Relaxed point defects in Ca8Ta16O31 (Pm)

Each is one defect in a periodic cell, named by the atoms that it adds and removes. Nearby atoms may have rearranged, and its site needn't be the most stable one. Unless it was free, the lattice is the bulk crystal's, which may come from another functional.

Ca in place of one O atom (Ca17O61Ta32, charge +1, atomic moments summing to 0.7 μB), loosely relaxed in r2SCAN:
110
Lattice="10.0634 -5.8133 0.0009 10.0634 5.8133 0.0009 0.0011 0 11.9421" pbc="T T T"
Ca 13.311 -1.663 0.051
Ca 1.062 -0.003 0.055
Ca 10.789 0.09 0.06
Ca 16.142 0.147 0.053
Ca 5.919 2.385 0.15
O 10.085 -1.498 1.649
O 15.136 -1.483 1.555
O 12.583 -0.025 1.617
O 10.115 -4.363 1.661
O 7.599 -2.881 1.664
O 12.582 -2.923 1.721
O 5.076 -1.531 1.686
O 2.568 -0.029 1.705
O 7.593 -0.039 1.702
O 17.661 -0.01 1.673
O 10.078 1.493 1.673
O 15.12 1.487 1.653
O 7.612 2.855 1.66
O 12.619 2.893 1.739
O 10.116 4.327 1.662
Ta 4.261 0.002 2.93
Ta 14.288 -0.008 2.945
Ta 11.804 -4.379 3.008
Ta 9.254 -2.924 3.04
Ta 14.273 -2.931 3.006
Ta 6.757 -1.472 3.043
Ta 11.769 -1.467 3.015
Ta 16.807 -1.478 2.973
Ta 9.257 -0.018 2.983
Ta 19.322 -0.018 2.957
Ta 6.749 1.396 3.019
Ta 11.782 1.441 3.005
Ta 16.82 1.444 2.993
Ta 9.251 2.893 3.046
Ta 11.799 4.348 3.023
Ta 14.284 2.891 3.059
O 10.091 -4.403 4.339
O 7.59 -2.944 4.327
O 12.605 -2.918 4.316
O 15.13 -1.433 4.314
O 2.597 -0.004 4.287
O 7.616 -0.03 4.315
O 12.637 -0.014 4.272
O 17.657 -0.02 4.255
O 15.131 1.402 4.345
O 7.567 2.914 4.303
O 12.61 2.878 4.331
O 10.086 4.374 4.345
O 5.06 -1.435 4.365
O 10.088 -1.447 4.354
O 5.058 1.421 4.355
O 10.094 1.418 4.352
Ca 11.028 -2.926 5.94
Ca 5.983 2.906 5.921
Ca 11.028 2.899 5.947
Ca 5.996 -2.923 5.956
Ca 4.065 -0.007 6.037
Ca 9.093 -0.016 6.047
Ca 14.103 0.004 6.033
Ca 19.129 -0.011 6.022
O 10.004 -4.349 7.619
O 4.989 -1.498 7.645
O 10.005 -1.497 7.628
O 15.045 -1.48 7.609
O 4.978 1.469 7.627
O 10.021 1.455 7.63
O 15.038 1.474 7.646
O 10.012 4.326 7.614
O 7.473 -2.916 7.721
O 12.517 -2.943 7.678
O 7.491 -0.009 7.671
O 17.552 0.002 7.66
O 7.478 2.902 7.692
O 12.532 2.88 7.7
Ta 13.34 -1.463 8.925
Ta 0.81 -0.013 8.896
Ta 10.875 -0.03 8.92
Ta 15.873 -0.009 8.938
Ta 8.325 -4.372 8.984
Ta 5.818 -2.919 9.029
Ta 10.86 -2.927 8.99
Ta 3.291 -1.458 8.966
Ta 8.328 -1.456 8.983
Ta 5.812 -0.002 8.954
Ta 3.296 1.44 8.977
Ta 8.322 1.449 8.974
Ta 13.354 1.43 8.998
Ta 5.809 2.903 8.983
Ta 10.864 2.893 8.988
Ta 8.321 4.359 8.969
O 2.446 -0.018 10.234
O 10.052 -4.422 10.297
O 12.516 -2.906 10.273
O 4.967 -1.456 10.334
O 10.032 -1.439 10.328
O 12.495 -0.069 10.328
O 7.496 0.026 10.279
O 17.551 -0.01 10.252
O 4.986 1.437 10.265
O 10.014 1.441 10.308
O 15.044 1.415 10.345
O 7.48 2.903 10.342
O 12.482 2.905 10.296
O 10.044 4.395 10.289
O 7.507 -2.886 10.376
O 15.046 -1.458 10.354
Ca 9.276 -3.03 11.911
Ca 6.626 -1.193 11.934
Ca 13.994 2.898 11.918
Ca 9.231 2.989 11.899
